Relaxed structures: Sb(0001) on SiO2(0001) (quartz structure)

The metal film is strained to fit the substrate, and the learned potential PET-MAD placed it. DFT then relaxed the substrate's upper half and the film's two nearest planes, with the rest of the film rigid.

The substrate's slab alone (126 O and 63 Si atoms), relaxed in r2SCAN+rVV10:
189
Lattice="2.4364 -12.6599 0 12.182 -4.2199 0 0 0 37.3139" pbc="T T F"
O 4.667 -12.94 5.5
O 9.54 -12.94 5.5
O 2.231 -8.72 5.5
O 7.104 -8.72 5.5
O 11.976 -8.72 5.5
O 4.667 -4.5 5.5
O 9.54 -4.5 5.5
O 11.592 -14.593 5.584
O 4.283 -10.373 5.584
O 9.156 -10.373 5.584
O 1.847 -6.153 5.584
O 6.72 -6.153 5.584
O 11.592 -6.153 5.584
O 4.283 -1.933 5.584
O 14.402 -16.203 5.731
O 7.093 -11.983 5.731
O 11.966 -11.983 5.731
O 4.657 -7.763 5.731
O 9.53 -7.763 5.731
O 2.22 -3.543 5.731
O 7.093 -3.543 5.731
Si 6.13 -13.207 6.124
Si 11.003 -13.207 6.124
Si 3.693 -8.987 6.124
Si 8.566 -8.987 6.124
Si 1.257 -4.767 6.124
Si 6.13 -4.767 6.124
Si 11.003 -4.767 6.124
Si 3.755 -11.783 6.151
Si 8.628 -11.783 6.151
Si 13.5 -11.783 6.151
Si 6.191 -7.563 6.151
Si 11.064 -7.563 6.151
Si 3.755 -3.343 6.151
Si 8.628 -3.343 6.151
O 5.986 -13.323 7.739
O 10.858 -13.323 7.739
O 3.549 -9.103 7.739
O 8.422 -9.103 7.739
O 1.113 -4.883 7.739
O 5.986 -4.883 7.739
O 10.858 -4.883 7.739
O 3.887 -11.835 7.778
O 8.759 -11.835 7.778
O 13.632 -11.835 7.778
O 6.323 -7.615 7.778
O 11.196 -7.615 7.778
O 3.887 -3.395 7.778
O 8.759 -3.395 7.778
Si 4.807 -12.791 8.711
Si 9.679 -12.791 8.711
Si 2.37 -8.571 8.711
Si 7.243 -8.571 8.711
Si 12.116 -8.571 8.711
Si 4.807 -4.351 8.711
Si 9.679 -4.351 8.711
O 8.716 -13.954 9.27
O 13.589 -13.954 9.27
O 6.28 -9.734 9.27
O 11.153 -9.734 9.27
O 3.844 -5.514 9.27
O 8.716 -5.514 9.27
O 1.407 -1.294 9.27
O 5.512 -12.103 9.984
O 10.385 -12.103 9.984
O 3.076 -7.883 9.984
O 7.949 -7.883 9.984
O 12.821 -7.883 9.984
O 5.512 -3.663 9.984
O 10.385 -3.663 9.984
Si 13.48 -14.958 10.525
Si 6.171 -10.738 10.525
Si 11.044 -10.738 10.525
Si 3.735 -6.518 10.525
Si 8.607 -6.518 10.525
Si 1.298 -2.298 10.525
Si 6.171 -2.298 10.525
O 10.086 -15.177 11.128
O 2.777 -10.957 11.128
O 7.65 -10.957 11.128
O 12.523 -10.957 11.128
O 5.214 -6.737 11.128
O 10.086 -6.737 11.128
O 2.777 -2.517 11.128
O 7.658 -14.393 11.707
O 12.531 -14.393 11.707
O 5.222 -10.173 11.707
O 10.095 -10.173 11.707
O 2.785 -5.953 11.707
O 7.658 -5.953 11.707
O 0.349 -1.733 11.707
Si 11.051 -14.619 12.306
Si 3.742 -10.399 12.306
Si 8.615 -10.399 12.306
Si 1.306 -6.179 12.306
Si 6.178 -6.179 12.306
Si 11.051 -6.179 12.306
Si 3.742 -1.959 12.306
O 5.687 -13.21 12.927
O 10.559 -13.21 12.927
O 3.25 -8.99 12.927
O 8.123 -8.99 12.927
O 12.996 -8.99 12.927
O 5.687 -4.771 12.927
O 10.559 -4.771 12.927
O 3.749 -11.522 13.473
O 8.621 -11.522 13.473
O 13.494 -11.522 13.473
O 6.185 -7.303 13.473
O 11.058 -7.303 13.473
O 3.749 -3.083 13.473
O 8.621 -3.083 13.473
Si 4.689 -12.678 14.089
Si 9.562 -12.678 14.089
Si 2.252 -8.458 14.089
Si 7.125 -8.458 14.089
Si 11.998 -8.458 14.089
Si 4.689 -4.238 14.089
Si 9.562 -4.238 14.089
O 8.714 -13.939 14.622
O 13.587 -13.939 14.622
O 6.277 -9.719 14.622
O 11.15 -9.719 14.622
O 3.841 -5.5 14.622
O 8.714 -5.5 14.622
O 1.405 -1.28 14.622
O 5.479 -12.071 15.357
O 10.351 -12.071 15.357
O 3.042 -7.852 15.357
O 7.915 -7.852 15.357
O 12.788 -7.851 15.357
O 5.479 -3.631 15.357
O 10.351 -3.632 15.357
Si 13.328 -14.877 15.905
Si 6.019 -10.657 15.905
Si 10.892 -10.657 15.905
Si 3.583 -6.437 15.905
Si 8.456 -6.437 15.905
Si 1.146 -2.217 15.905
Si 6.019 -2.217 15.905
O 2.433 -10.978 16.839
O 7.305 -10.978 16.839
O 12.178 -10.978 16.839
O 4.869 -6.758 16.839
O 9.742 -6.758 16.839
O 2.433 -2.538 16.839
O 7.305 -2.538 16.839
O 7.412 -14.108 16.874
O 12.284 -14.108 16.874
O 4.975 -9.888 16.874
O 9.848 -9.888 16.874
O 2.539 -5.668 16.874
O 7.412 -5.668 16.874
O 12.284 -5.668 16.874
Si 7.432 -13.931 18.487
Si 12.305 -13.931 18.487
Si 2.542 -11.058 18.464
Si 7.415 -11.058 18.464
Si 12.288 -11.058 18.464
Si 4.996 -9.711 18.487
Si 9.869 -9.711 18.487
Si 4.979 -6.838 18.464
Si 9.851 -6.838 18.464
Si 2.56 -5.491 18.487
Si 7.433 -5.491 18.487
Si 12.305 -5.491 18.487
Si 2.542 -2.619 18.464
Si 7.415 -2.619 18.464
O 3.136 -12.486 18.891
O 8.009 -12.486 18.891
O 12.882 -12.486 18.891
O 5.572 -8.266 18.891
O 10.445 -8.266 18.891
O 3.136 -4.046 18.891
O 8.009 -4.046 18.891
O 10.808 -14.113 19.026
O 3.499 -9.893 19.026
O 8.372 -9.893 19.026
O 13.245 -9.893 19.026
O 5.936 -5.673 19.026
O 10.808 -5.673 19.026
O 3.499 -1.453 19.026
O 13.265 -15.065 19.114
O 5.956 -10.845 19.114
O 10.828 -10.845 19.114
O 3.519 -6.625 19.114
O 8.392 -6.625 19.114
O 1.083 -2.406 19.114
O 5.956 -2.405 19.114

The strained film alone (54 Sb atoms), relaxed in r2SCAN+rVV10:
54
Lattice="2.4364 -12.6599 0 12.182 -4.2199 0 0 0 37.3139" pbc="T T F"
Sb 11.917 -13.182 21.195
Sb 7.856 -11.775 21.195
Sb 3.796 -10.369 21.195
Sb 11.105 -8.962 21.195
Sb 7.044 -7.555 21.195
Sb 2.984 -6.149 21.195
Sb 10.293 -4.742 21.195
Sb 6.232 -3.335 21.195
Sb 2.171 -1.929 21.195
Sb 11.103 -15.523 22.724
Sb 7.042 -14.116 22.724
Sb 2.981 -12.71 22.724
Sb 10.291 -11.303 22.724
Sb 6.23 -9.896 22.724
Sb 2.169 -8.49 22.724
Sb 9.478 -7.083 22.724
Sb 5.418 -5.677 22.723
Sb 1.357 -4.27 22.724
Sb 13.528 -15.048 25.073
Sb 9.467 -13.641 25.073
Sb 5.406 -12.235 25.073
Sb 12.716 -10.828 25.073
Sb 8.655 -9.422 25.073
Sb 4.594 -8.015 25.073
Sb 11.903 -6.608 25.073
Sb 7.843 -5.202 25.073
Sb 3.782 -3.795 25.073
Sb 11.903 -13.173 26.583
Sb 7.843 -11.766 26.583
Sb 3.782 -10.359 26.583
Sb 11.091 -8.953 26.583
Sb 7.031 -7.546 26.583
Sb 2.97 -6.139 26.583
Sb 10.279 -4.733 26.583
Sb 6.218 -3.326 26.583
Sb 2.158 -1.919 26.583
Sb 11.091 -15.517 28.854
Sb 7.031 -14.11 28.854
Sb 2.97 -12.704 28.854
Sb 10.279 -11.297 28.854
Sb 6.218 -9.89 28.854
Sb 2.158 -8.484 28.854
Sb 9.467 -7.077 28.854
Sb 5.406 -5.67 28.854
Sb 1.346 -4.264 28.854
Sb 13.528 -15.048 30.364
Sb 9.467 -13.641 30.364
Sb 5.406 -12.235 30.364
Sb 12.716 -10.828 30.364
Sb 8.655 -9.422 30.364
Sb 4.594 -8.015 30.364
Sb 11.903 -6.608 30.364
Sb 7.843 -5.202 30.364
Sb 3.782 -3.795 30.364
